Relaxed structures: Ti3Pd on amorphous Al2O3

The learned potential PET-MAD made the oxide and the electrode by melting and quenching. DFT then relaxed the atoms toward forces of 0.1 eV/Å.

A periodic stack of oxide and electrode (Al58O87Pd18Ti54), relaxed in r2SCAN:
217
Lattice="10.5 0 0 0 10.5 0 0 0 27.3575" pbc="T T T"
Al 2.021 6.109 0.143
O 8.281 2.574 0.197
O 5.863 6.659 0.368
O 8.352 8.275 0.363
O 8.61 5.715 0.532
O 0.367 6.62 0.476
Al 1.008 2.93 0.56
Al 8.012 10.127 0.555
O 3.918 10.089 0.726
O 2.781 2.378 0.79
Al 4.184 1.253 0.897
O 1.365 9.388 1.138
Al 4.709 5.67 1.254
Al 6.93 7.724 1.26
O 0.323 1.354 1.392
O 10.209 3.81 1.433
O 3.1 6.301 1.647
O 6.604 9.389 1.609
Al 10.02 5.539 1.781
Al 8.845 2.463 1.936
O 8.185 0.716 2.01
O 5.394 1.462 2.176
O 7.474 3.48 2.627
O 5.396 4.94 2.658
Al 6.538 0.134 2.848
O 6.905 6.993 2.879
Al 1.585 9.372 2.876
O 0.763 6.1 3.014
Al 0.311 0.998 3.094
Al 7.282 5.189 3.194
Al 6.046 2.648 3.321
Al 2.433 6.397 3.254
O 8.998 5.587 3.371
O 2.023 0.52 3.527
O 10.392 9.786 3.521
O 9.844 2.329 3.61
O 2.372 8.097 3.833
O 5.637 9.465 4.088
O 6.835 1.316 4.244
Al 6.289 7.801 4.321
O 4.743 3.19 4.412
Al 4.828 4.983 4.351
O 2.995 5.142 4.36
Al 10.258 6.119 4.492
O 6.696 4.822 4.868
O 4.964 6.72 4.896
Al 10.239 3.015 5.213
Al 10.156 9.394 5.246
Al 2.127 0.797 5.322
O 0.116 7.648 5.34
O 0.406 4.723 5.437
O 1.15 2.143 5.638
O 7.431 7.916 5.598
Al 4.925 10.065 5.637
Al 2.045 8.186 5.677
O 3.848 0.981 5.759
Al 7.473 1.324 5.905
O 1.315 9.801 5.882
O 8.652 2.797 5.998
Al 2.176 4.861 6.008
O 8.843 10.309 6.014
Al 4.538 2.61 6.06
O 3.829 8.784 6.196
Al 7.366 4.028 6.301
O 2.569 6.614 6.417
Al 4.312 7.115 6.508
O 6.238 2.652 6.567
O 6.371 10.463 6.572
Al 7.609 9.204 6.723
O 3.422 3.791 6.811
O 7.996 5.254 7.406
O 5.415 6.631 7.752
Al 7.188 6.659 8.275
O 7.617 8.418 8.276
Ti 3.349 3.639 8.97
Ti 9.07 4.648 9.032
Pd 1.019 5.57 9.098
Pd 6.409 3.722 9.371
Ti 4.807 5.996 9.575
Pd 0.975 0.07 9.913
Pd 0.724 2.984 10.039
Pd 4.28 9.711 10.006
Ti 9.11 1.149 10.067
Ti 2.328 7.912 10.182
Ti 7.4 9.107 10.188
Ti 6.122 1.473 10.404
Ti 9.937 7.293 10.473
Pd 7.515 6.059 10.67
Ti 3.117 1.67 10.787
Ti 2.546 5.356 11.028
Ti 7.993 3.321 11.441
Ti 4.796 3.854 11.463
Ti 10.306 4.763 11.732
Ti 4.634 7.264 11.879
Ti 2.221 9.941 11.944
Ti 9.934 9.469 11.999
Ti 5.21 10.145 12.241
Ti 7.911 0.677 12.316
Ti 0.16 1.751 12.401
Pd 7.139 8.337 12.598
Pd 2.159 3.392 12.666
Ti 1.25 7.348 12.727
Ti 9.068 6.729 13.144
Ti 6.625 5.146 13.273
Ti 6.288 2.252 13.454
Ti 3.471 5.756 13.744
Ti 3.417 1.124 13.813
Ti 8.89 3.647 14.033
Ti 3.426 8.692 13.988
Pd 4.353 3.526 14.299
Ti 0.595 5.331 14.438
Ti 1.115 10.089 14.365
Pd 9.63 1.121 14.642
Ti 5.73 7.311 14.559
Ti 8.216 9.398 14.638
Ti 5.42 10.18 15.043
Ti 1.614 2.803 15.301
Ti 10.293 7.849 15.342
Ti 8.385 5.978 15.727
Pd 7.231 1.444 15.844
Ti 2.152 7.191 15.912
Ti 6.615 3.79 16.133
Ti 3.583 4.934 16.458
Ti 3.153 0.065 16.656
Ti 4.448 2.236 16.692
Ti 9.439 3.019 16.735
Ti 4.355 8.088 16.795
Pd 7.299 8.289 16.778
Ti 0.549 0.707 17.015
Pd 5.907 6.033 17.148
Ti 0.437 5.447 17.259
Pd 8.74 10.468 17.51
Ti 5.93 10.428 17.69
Pd 1.262 8.65 17.83
Ti 2.133 3.126 18.002
Ti 9.457 7.709 18.144
Ti 8.104 4.929 18.329
Ti 5.016 4.087 18.701
Ti 7.169 2.24 18.836
Ti 2.918 6.322 18.839
Al 5.892 7.741 18.93
Pd 10.266 2.952 19.062
Ti 4.239 1.31 19.243
Pd 3.761 9.113 19.206
Pd 1.637 0.778 19.264
Ti 9.28 0.534 19.806
O 7.463 4.152 19.904
O 4.066 5.177 19.924
Ti 0.213 5.764 20.014
O 9.242 7.089 19.989
O 5.365 2.678 20.232
Al 1.436 9.133 20.347
O 6.555 7.634 20.59
O 1.901 6.181 20.837
Al 6.677 0.228 20.898
Al 8.753 3.506 21.008
O 8.25 9.776 20.99
Al 8.229 7.996 21.121
O 10.077 4.636 21.573
Al 3.665 5.153 21.59
Al 5.138 8.084 21.634
O 5.127 9.872 21.784
Al 5.883 3.024 21.935
O 0.898 8.459 21.92
O 3.905 6.826 22.256
O 6.67 1.273 22.353
O 2.505 4.117 22.402
O 5.261 4.674 22.396
Al 2.163 7.32 22.39
O 7.691 3.462 22.476
O 8.749 7.563 22.746
Al 0.819 4.634 22.82
Al 4.276 0.415 22.917
O 4.413 2.226 22.926
O 6.12 7.624 23.09
O 2.497 0.71 23.373
Al 2.565 2.623 23.445
O 0.976 6.331 23.417
Al 5.552 6.007 23.54
Al 7.7 2.068 23.555
Al 10.296 7.722 23.599
O 0.814 3.106 23.769
O 2.713 8.409 23.942
Al 7.647 7.566 24.191
O 0.037 9.451 24.197
Al 1.764 9.891 24.33
O 9.104 1.393 24.407
O 4.899 0.31 24.572
O 7.592 9.335 24.715
O 6.874 6.079 24.844
Al 4.831 2.056 24.882
O 6.565 2.381 24.856
O 4.398 6.001 24.891
Al 9.136 10.188 25.033
Al 10.242 2.691 25.097
O 3.312 2.958 25.059
O 9.333 7.334 25.186
Al 3.755 7.612 25.183
O 9.416 4.117 25.526
Al 6.048 9.857 25.523
O 5.059 8.509 25.822
O 1.851 10.122 26.098
Al 5.742 5.593 26.196
O 0.642 1.976 26.415
O 2.699 7.5 26.63
O 6.864 0.407 26.723
Al 6.731 2.29 26.692
O 6.674 4.164 26.667
O 4.894 2.135 26.804
Al 3.329 3.446 26.772
O 9.497 10.295 26.765
Al 8.412 4.246 26.903
Al 9.39 7.083 26.927
O 1.794 4.407 27.101
O 4.299 4.84 27.16
Al 0.6 0.322 27.275
Al 2.716 9.164 27.334

A periodic stack of oxide and electrode (Al58O87Pd18Ti54), relaxed in r2SCAN:
217
Lattice="10.5 0 0 0 10.5 0 0 0 26.757" pbc="T T T"
O 9.408 1.049 0.039
O 6.594 2.567 0.31
O 6.307 7.669 0.436
O 1.971 1.855 0.455
O 1.68 9.97 0.471
Al 1.652 8.102 0.583
Al 7.748 1.296 0.834
O 3.558 8.169 0.818
Al 10.352 10.128 0.858
Al 6.392 4.275 1.126
O 10.303 3.294 1.233
O 4.581 3.725 1.176
Al 0.915 4.789 1.278
O 1.717 6.499 1.392
O 0.068 8.441 1.57
Al 2.07 0.793 1.903
O 9.846 5.548 1.895
O 6.07 5.748 2.205
Al 6.623 7.408 2.214
O 0.353 0.571 2.428
Al 9.193 3.976 2.409
O 8.124 0.893 2.464
O 7.464 3.839 2.451
Al 3.922 8.573 2.495
O 2.115 4.474 2.649
Al 9.944 7.156 2.584
Al 3.603 3.545 2.663
O 5.645 8.765 2.909
O 8.239 7.569 2.954
O 3.076 10.016 2.969
O 3.054 1.916 3.065
Al 2.13 6.183 3.063
Al 9.528 1.226 3.434
O 3.568 7.076 3.456
O 9.583 2.993 3.84
Al 6.49 4.784 3.823
O 0.674 6.732 3.871
O 4.635 4.149 3.999
Al 3.523 0.706 4.279
O 8.462 5.426 4.511
O 6.252 6.519 4.6
Al 5.897 9.569 4.555
O 5.331 0.772 4.658
Al 7.961 7.146 4.766
Al 4.585 6.982 4.924
O 6.989 3.411 5.032
O 9.436 0.538 5.098
Al 8.711 3.843 5.167
O 7.388 8.961 5.171
O 4.559 8.699 5.351
O 9.503 7.832 5.549
O 2.15 3.756 5.57
Al 0.575 6.991 5.647
Al 3.813 4.126 5.659
O 2.817 0.323 5.848
Al 6.094 2.075 5.766
Al 8.944 9.474 5.821
O 1.969 7.972 5.912
O 4.189 5.802 6.134
O 9.575 3.158 6.54
Al 3.178 9.087 6.526
O 4.756 2.922 6.563
O 7.329 1.276 6.75
O 0.326 5.547 6.666
Al 9.171 1.372 6.754
Al 0.956 3.758 6.84
O 9.381 10.088 7.437
Al 2.726 1.018 7.571
O 1.122 1.97 7.56
Ti 5.189 6.14 7.824
Pd 1.885 7.499 8.284
Pd 4.758 10.017 8.338
Ti 4.606 3.253 8.613
Ti 10.378 5.749 8.59
Ti 7.184 0.747 8.725
Pd 7.518 5.433 8.714
Ti 9.014 3.302 8.784
Ti 9.853 8.721 8.916
Ti 0.051 0.797 9.042
Pd 6.69 8.084 8.978
Ti 1.944 2.852 9.369
Ti 2.972 5.408 9.554
Ti 4.147 7.908 9.592
Ti 1.981 9.581 9.829
Ti 3.908 1.023 10.118
Pd 6.588 2.906 10.166
Ti 5.692 5.511 10.562
Pd 8.053 9.953 10.65
Ti 8.406 7.101 10.753
Ti 0.856 7.182 10.832
Ti 9.17 1.91 11.131
Pd 8.645 4.615 11.13
Ti 0.774 4.413 11.232
Ti 3.655 3.519 11.397
Ti 5.955 8.552 11.544
Ti 10.417 9.79 11.486
Ti 1.573 1.444 11.728
Ti 3.637 6.683 11.906
Ti 6.089 1.084 11.981
Ti 3.278 9.516 12.344
Ti 7.061 3.65 12.875
Ti 6.806 6.558 13.226
Ti 8.542 8.645 13.226
Pd 3.929 1.339 13.322
Ti 9.607 5.91 13.273
Ti 10.083 3.097 13.477
Pd 4.639 4.592 13.526
Pd 1.866 5.293 13.511
Ti 1.113 8.112 13.481
Ti 8.261 1.125 13.584
Ti 0.511 0.435 14.075
Ti 5.704 9.617 14.086
Ti 3.907 7.266 14.299
Ti 2.306 2.763 14.561
Ti 6.111 2.194 15.033
Ti 8.339 4.254 15.264
Ti 2.972 9.654 15.264
Ti 0.341 4.722 15.629
Pd 6.508 7.8 15.617
Ti 8.183 10.102 15.611
Ti 5.949 5.171 15.667
Ti 8.973 7.032 15.657
Pd 0.102 9.259 15.835
Ti 1.68 7.128 15.945
Ti 9.705 2.033 16.082
Ti 3.387 4.737 16.059
Pd 5.345 10.112 16.639
Pd 1.826 0.688 16.962
Ti 4.256 7.353 16.971
Ti 4.248 2.126 17.136
Ti 1.662 3.082 17.345
Pd 7.281 3.418 17.567
Ti 7.191 0.991 17.73
Pd 7.297 6.165 17.899
Ti 9.68 0.098 17.954
Pd 1.541 5.73 17.955
Pd 9.842 7.492 17.965
Ti 7.41 8.682 18.023
Ti 1.501 8.79 18.126
Ti 9.483 4.65 18.183
Ti 5.09 4.631 18.253
Al 2.769 0.636 19.352
O 4.207 1.983 19.436
O 7.012 1.057 19.764
O 1.611 9.773 19.848
Al 8.397 2.462 19.937
O 9.8 3.678 19.936
O 6.91 8.844 19.861
O 9.582 0.908 20.016
O 4.393 4.504 20.118
O 1.849 2.048 20.243
Al 8.139 10.089 20.263
Al 5.367 1.016 20.417
O 4.156 10.2 20.356
Al 3.296 3.172 20.534
Al 6.939 7.146 20.471
O 4.997 7.259 20.793
Al 0.242 10.274 20.791
Al 0.686 3.244 20.886
O 9.571 9 20.981
O 1.952 4.455 21.146
O 6.766 5.394 21.243
Al 5.026 5.59 21.29
Al 4.206 8.735 21.331
O 7.989 2.742 21.771
O 5.653 1.605 22.024
O 7.822 10.345 22.015
O 7.493 7.631 22.19
Al 7.724 4.416 22.326
O 3.55 2.974 22.369
O 2.773 8.692 22.434
O 0.668 0.126 22.488
O 0.295 2.876 22.611
Al 8.758 8.843 22.578
Al 2.782 4.516 22.7
O 5.157 9.109 22.795
Al 7.326 1.306 22.857
O 4.293 5.449 22.905
O 9.14 5.044 23.193
Al 1.291 9.138 23.263
Al 4.671 2.063 23.487
Al 6.463 8.203 23.52
O 10.285 8.255 23.502
Al 0.043 1.396 23.561
Al 0.054 4.217 23.741
O 6.84 4.414 23.897
O 1.635 5.04 23.924
Al 3.741 9.554 23.853
O 8.88 1.041 24.023
O 3.605 0.804 24.097
O 6.194 1.254 24.33
O 7.823 9.037 24.3
Al 5.212 5.138 24.476
O 6.074 6.863 24.677
O 2.143 9.521 24.748
O 4.59 3.443 24.93
O 1.004 1.605 24.999
Al 8.314 4.725 24.964
O 9.747 3.664 25.237
Al 10.084 7.754 25.193
O 4.84 9.11 25.272
O 8.859 6.508 25.448
Al 8.546 10.386 25.39
Al 5.619 0.188 25.632
Al 2.147 5.696 25.554
O 3.892 6.126 25.606
Al 2.414 0.652 25.761
O 1.179 7.2 25.781
Al 7.246 6.793 26.027
O 9.749 9.238 26.058
Al 4.674 7.649 26.278
Al 0.438 2.64 26.446
O 1.502 4.362 26.446
O 7.08 5.061 26.396
O 4.296 0.979 26.522
Al 4.837 2.651 26.539
O 7.122 10.486 26.519

A periodic stack of oxide and electrode (Al58O87Pd18Ti54), relaxed in r2SCAN:
217
Lattice="10.5 0 0 0 10.5 0 0 0 27.8869" pbc="T T T"
O 8.499 8.081 0.203
O 6.361 10.34 0.459
O 0.827 0.665 0.586
O 5.895 7.231 0.574
O 8.503 1.788 0.796
Al 6.582 5.662 0.79
Al 6.859 8.653 0.819
Al 9.551 6.89 0.987
Al 2.461 1.026 1.346
O 5.063 4.766 1.434
Al 3.49 5.773 1.36
Al 10.038 1.408 1.565
Al 2.063 8.437 1.643
O 8.101 6.048 1.838
O 0.557 7.394 1.906
Al 7.315 0.697 1.961
O 3.182 2.464 2.055
O 6.119 1.958 2.332
O 3.349 7.359 2.323
Al 4.847 3.124 2.369
O 2.202 4.941 2.365
O 7.206 9.303 2.445
O 2.37 10.062 2.434
O 0.676 2.115 2.837
O 9.059 0.679 2.887
Al 1.102 6.092 3.144
Al 2.29 3.231 3.464
O 10.08 5.323 3.533
Al 8.355 5.685 3.521
O 4.146 3.842 3.863
Al 10.21 1.193 4.123
Al 3.721 7.548 4.131
Al 7.057 8.652 4.071
Al 2.377 10.462 4.196
O 5.586 7.654 4.315
O 8.028 4.151 4.371
O 1.76 7.124 4.41
O 8.201 7.208 4.399
O 2.805 1.638 4.519
O 3.442 9.203 4.8
O 1.369 4.13 4.865
Al 9.955 4.145 4.94
O 0.699 10.383 4.876
O 7.226 10.058 5.045
O 9.928 2.387 5.319
Al 4.342 4.616 5.393
O 3.906 6.299 5.45
O 5.631 2.113 5.587
Al 6.955 3.45 5.642
Al 3.889 1.888 5.925
O 5.985 4.944 5.935
Al 5.612 6.872 5.992
Al 8.745 6.976 6.127
Al 1.306 7.231 6.106
Al 6.776 0.765 6.169
O 10.165 8.021 6.232
O 9.439 5.324 6.295
O 7.84 2.172 6.537
O 3.44 3.55 6.502
Al 0.378 9.649 6.528
Al 1.795 4.177 6.622
Al 3.607 9.318 6.631
O 7.171 7.383 6.778
O 3.677 0.498 6.882
O 1.923 8.738 6.891
O 4.881 8.196 7.073
Al 9.575 2.101 7.196
O 1.531 5.867 7.196
O 0.516 3.292 7.401
O 10.106 0.372 7.497
O 6.569 10.35 7.659
Al 6.437 8.556 8.011
Ti 9.939 4.679 8.279
Ti 1.256 6.571 9.173
Ti 7.024 0.531 9.428
Ti 9.675 0.129 9.546
Pd 8.519 2.877 9.52
Pd 7.128 5.467 9.713
Pd 8.322 8.212 9.671
Ti 6.04 3.056 10.038
Pd 5.519 8.153 10.347
Pd 1.981 4.567 10.528
Pd 0.436 8.524 10.529
Ti 3.156 2.289 10.661
Ti 9.487 6.056 10.686
Ti 3.048 9.581 10.824
Ti 10.452 3.155 10.995
Pd 2.943 7.072 11.037
Pd 5.24 0.494 11.082
Ti 4.817 5.227 11.052
Pd 0.885 0.79 11.278
Ti 7.571 9.363 11.708
Ti 7.019 6.74 12.041
Ti 8.038 1.365 12.139
Ti 7.655 4.023 12.165
Ti 5.14 2.814 12.595
Ti 0.775 5.868 12.567
Pd 9.434 8.099 12.827
Pd 3.125 0.477 12.918
Ti 2.042 2.841 13.046
Pd 3.287 4.997 13.017
Ti 4.62 7.979 13.008
Pd 1.67 8.542 12.975
Ti 9.891 2.884 13.58
Ti 5.695 10.451 13.642
Ti 0.281 0.086 13.724
Ti 8.735 5.796 14.053
Ti 5.768 5.477 14.221
Ti 7.225 8.013 14.538
Ti 6.94 2.274 14.614
Ti 2.683 6.848 14.641
Ti 8.188 10.317 14.803
Pd 4.28 1.946 14.946
Ti 2.899 9.74 15.093
Ti 0.633 4.885 15.16
Ti 10.45 7.85 15.181
Ti 1.419 1.914 15.468
Ti 3.318 4.224 15.704
Pd 8.265 4.078 15.785
Ti 4.917 7.893 15.819
Ti 9.454 1.81 16.029
Ti 5.701 0.032 16.5
Ti 0.524 10.064 16.679
Ti 7.101 6.072 16.973
Ti 5.692 3.292 17.087
Ti 3.191 1.397 17.19
Pd 9.744 6.103 17.222
Ti 1.838 6.567 17.153
Ti 8.534 8.684 17.384
Pd 0.965 3.762 17.465
Ti 4.558 5.905 17.504
Ti 3.245 8.926 17.782
Ti 7.814 1.021 17.917
Ti 8.694 3.814 18.343
Ti 6.008 8.283 18.411
Ti 0.162 1.573 18.464
Ti 3.368 3.876 18.788
Ti 5.003 1.352 19.025
Ti 0.485 8.264 18.967
Pd 2.218 0.324 19.175
O 8.927 1.911 19.427
Ti 5.979 4.633 19.45
Ti 8.209 6.579 19.45
Ti 2.972 6.665 19.511
Ti 0.429 5.408 19.605
Al 8.383 9.308 20.102
O 9.138 4.76 20.175
O 2.229 5.067 20.418
O 10.226 9.273 20.843
Al 8.156 1.864 20.994
O 6.915 5.689 21.029
O 6.913 3.142 21.11
O 4.892 1.129 21.209
O 7.632 0.201 21.279
Al 3.556 8.439 21.338
O 5.398 8.781 21.395
O 2.69 10.005 21.424
Al 5.111 2.968 21.543
Al 6.5 7.344 21.549
Al 10.021 7.547 21.478
O 8.213 7.946 21.489
O 1.097 1.459 21.639
Al 8.13 4.435 21.642
Al 3.022 1.269 21.746
Al 0.94 10.197 21.662
O 3.276 3.027 21.901
Al 5.982 10.367 21.894
O 9.136 2.853 22.089
Al 2.671 4.649 22.101
Al 0.301 2.72 22.56
O 0.915 4.421 22.674
O 3.09 7.867 23.08
O 8.561 5.315 23.197
O 0.204 7.192 23.167
O 6.102 7.084 23.326
O 5.435 2.676 23.358
O 0.816 9.781 23.364
O 3.748 5.186 23.543
O 3.112 0.956 23.579
Al 10.325 5.524 23.62
O 5.691 10.353 23.606
Al 4.352 6.875 23.893
Al 1.521 8.195 24.057
O 0.497 2.103 24.173
Al 4.702 1.276 24.342
Al 7.275 6.084 24.314
Al 1.624 0.499 24.418
Al 4.855 3.975 24.422
O 6.083 5.033 24.965
Al 5.656 9.293 25.095
O 0.053 4.865 25.249
O 4.003 2.754 25.399
O 1.796 6.885 25.433
O 4.462 7.886 25.416
O 2.115 9.378 25.403
O 8.47 6.564 25.592
Al 0.325 3.002 25.686
O 7.188 8.926 25.706
O 4.89 0.21 25.837
O 1.498 1.204 26.114
Al 8.669 8.332 26.297
O 10.12 9.271 26.336
O 9.239 3.21 26.448
Al 2.914 7.909 26.428
Al 9.07 5.09 26.511
Al 2.838 2.327 26.605
Al 1.394 5.562 26.637
O 1.703 3.713 26.7
Al 1.067 10.032 26.909
O 6.266 2.312 27.04
Al 5.359 0.912 27.376
Al 7.8 2.868 27.46
O 7.622 4.685 27.602
O 10.3 5.854 27.61
O 2.815 6.238 27.64
O 3.589 1.259 27.83
O 2.218 8.883 27.834

A periodic stack of oxide and electrode (Al58O87Pd18Ti54), relaxed in r2SCAN:
217
Lattice="10.5 0 0 0 10.5 0 0 0 26.7814" pbc="T T T"
O 7.671 3.067 0.141
O 8.553 5.56 0.12
O 7.805 0.352 0.405
O 4.956 3.123 0.478
Al 4.718 5.058 0.466
Al 7.492 6.967 0.586
O 2.976 5.154 1.05
O 4.275 0.545 1.207
Al 1.625 7.484 1.227
O 0.383 6.039 1.318
O 3.396 8.402 1.265
Al 6.446 3.196 1.389
Al 2.587 10.054 1.388
Al 0.42 1.879 1.51
O 8.816 7.523 1.686
O 1.229 3.343 1.903
O 5.917 4.791 1.994
O 6.41 7.634 1.987
O 1.064 9.078 1.976
Al 8.002 0.688 2.112
O 1.849 0.99 2.147
Al 4.788 8.146 2.317
O 6.577 1.759 2.434
Al 1.656 5.02 2.438
O 9.51 1.572 2.58
Al 5.104 0.77 2.792
Al 9.614 6.287 2.761
O 2.052 6.764 2.842
Al 7.872 8.141 3.084
O 7.8 9.872 3.11
Al 2.396 2.433 3.199
O 5.027 9.569 3.361
O 2.877 4.136 3.541
Al 6.123 5.77 3.484
O 7.892 6.114 3.602
O 4.605 6.922 3.63
O 0.182 5.133 3.68
Al 0.58 9.067 3.716
O 4.04 1.772 3.758
O 9.776 7.851 3.933
Al 10.014 1.536 4.3
Al 2.929 7.148 4.26
O 1.183 2.064 4.472
O 2.186 8.762 4.542
O 10.263 10.33 4.766
O 5.462 4.791 4.901
O 7.297 8.201 4.975
Al 5.857 9.262 5
Al 3.663 4.53 5.059
O 5.929 0.529 5.245
O 8.774 2.165 5.429
Al 0.729 5.185 5.355
O 2.486 5.86 5.417
Al 8.934 7.581 5.544
Al 4.457 1.699 5.565
O 3.332 3.105 6.019
O 3.056 0.696 6.084
Al 7.248 1.41 6.103
O 10.253 6.44 6.083
O 4.511 8.666 6.053
Al 2.89 9.472 6.05
Al 1.746 2.156 6.216
O 0.527 3.692 6.29
O 5.934 2.589 6.497
Al 6.259 4.419 6.513
O 8.065 4.619 6.587
Al 9.803 10.345 6.569
Al 9.361 3.34 6.924
O 9.648 8.62 6.859
O 8.079 0.152 6.971
O 0.546 1.032 7.101
O 1.762 8.691 7.145
Al 0.442 7.443 7.467
Ti 4.771 7.973 7.981
Ti 8.126 5.47 8.42
Pd 5.449 5.527 8.5
Ti 5.308 2.574 8.832
Ti 7.465 0.024 8.948
Pd 0.173 5.505 8.976
Ti 2.424 8.807 8.971
Ti 0.573 1.284 9.107
Pd 8.604 2.263 9.077
Pd 7.029 7.851 9.117
Ti 3.102 5.737 9.302
Pd 1.819 3.358 9.846
Ti 9.556 8.803 9.79
Ti 4.844 9.934 10.064
Pd 7.071 4.117 10.171
Ti 3.174 1.469 10.827
Ti 9.743 3.779 10.797
Ti 0.667 6.934 10.816
Pd 4.471 4.026 10.863
Ti 6.476 1.58 11.132
Ti 5.67 6.63 11.054
Pd 3.236 7.595 11.083
Ti 1.312 9.756 11.144
Ti 9.419 0.68 11.29
Ti 8.413 6.394 11.317
Ti 7.179 9.138 11.447
Ti 2.081 4.922 11.896
Ti 9.784 8.45 12.457
Ti 6.741 4.348 12.601
Ti 0.99 2.465 12.681
Pd 4.89 0.516 12.815
Ti 4.524 8.598 12.996
Ti 3.79 2.997 13.14
Ti 10.143 5.478 13.166
Pd 7.726 0.029 13.407
Ti 4.417 5.808 13.423
Ti 1.803 7.523 13.401
Ti 2.303 0.198 13.485
Ti 8.929 2.71 13.478
Ti 6.79 7.049 13.545
Ti 10.153 10.487 14.143
Ti 6.362 2.191 14.261
Ti 2.196 4.858 14.543
Ti 8.913 7.549 15.056
Pd 6.09 9.033 15.14
Ti 7.677 4.778 15.26
Pd 3.913 0.163 15.395
Pd 10.405 4.089 15.428
Ti 0.732 1.554 15.536
Ti 3.691 7.296 15.554
Pd 0.813 6.883 15.697
Ti 5.013 4.414 15.798
Ti 3.096 2.522 15.86
Ti 8.003 10.473 16.003
Ti 1.588 9.349 16.092
Ti 8.568 2.449 16.604
Ti 6.525 6.848 16.571
Ti 5.699 1.918 16.74
Pd 2.144 5.02 17.155
Pd 9.723 8.527 17.223
Ti 9.47 5.578 17.285
Ti 4.465 9.223 17.334
Ti 10.197 0.444 17.848
Ti 1.01 2.892 17.794
Pd 7.078 8.984 17.942
Ti 2.654 0.757 18.027
Pd 4.431 6.05 17.96
Ti 6.859 4.21 18.108
Ti 2.173 7.659 18.211
Ti 3.999 3.332 18.316
Ti 7.269 0.948 18.546
O 8.951 5.841 19.154
Al 8.58 7.632 19.321
Ti 5.392 7.69 19.356
O 10.214 0.313 19.864
O 2.575 0.182 19.969
O 1.346 8.032 20.038
O 7.252 4.058 20.175
Al 1.082 9.771 20.25
O 7.564 1.429 20.434
Al 3.262 1.726 20.545
Al 8.862 4.742 20.521
O 4.716 2.947 20.644
Al 9.314 1.577 20.657
O 9.958 3.26 20.681
Al 6.442 2.702 20.948
O 8.549 7.965 21.023
O 0.436 5.714 21.202
O 5.705 7.611 21.245
O 2.362 3.124 21.283
Al 0.902 4.02 21.443
Al 1.736 6.997 21.504
Al 3.87 4.144 21.745
O 3.08 5.729 21.762
O 3.21 8.144 21.832
Al 7.183 8.285 22.033
O 1.198 10.103 22.062
O 3.788 0.81 22.223
O 8.596 5.262 22.203
O 5.462 5.155 22.31
Al 4.428 6.869 22.271
O 9.269 1.048 22.423
Al 2.931 9.754 22.396
O 6.838 9.833 22.627
O 6.373 2.078 22.696
Al 7.587 0.78 23.042
Al 7.083 5.54 23.002
Al 10.172 5.85 23.026
O 0.566 4.257 23.138
O 0.841 7.282 23.186
Al 0.196 0.421 23.251
Al 4.707 1.798 23.388
O 4.077 3.426 23.397
O 7.088 7.226 23.503
O 4.643 6.72 24.081
O 2.836 9.212 24.118
O 0.914 1.778 24.186
Al 4.843 4.868 24.222
O 6.686 4.674 24.526
Al 0.217 3.398 24.565
Al 1.233 8.343 24.594
O 9.474 5.719 24.68
O 0.338 9.905 24.703
O 7.808 0.608 24.806
O 9.05 3.028 24.928
O 4.482 1.073 25.038
Al 6.044 7.432 25.061
Al 3.889 9.873 25.33
O 5.467 9.161 25.491
Al 8.129 4.44 25.588
O 3.869 4.682 25.65
Al 1.195 0.859 25.696
O 0.809 4.43 25.905
Al 7.179 9.798 25.876
O 7.588 8.114 25.99
Al 8.541 1.7 26.087
O 1.074 7.424 26.143
Al 10.315 5.961 26.32
O 2.407 2.318 26.372
O 2.45 10.262 26.383
Al 2.409 4.108 26.491
O 5.849 6.328 26.561
O 10.308 1.398 26.716
Al 4.05 1.767 26.672
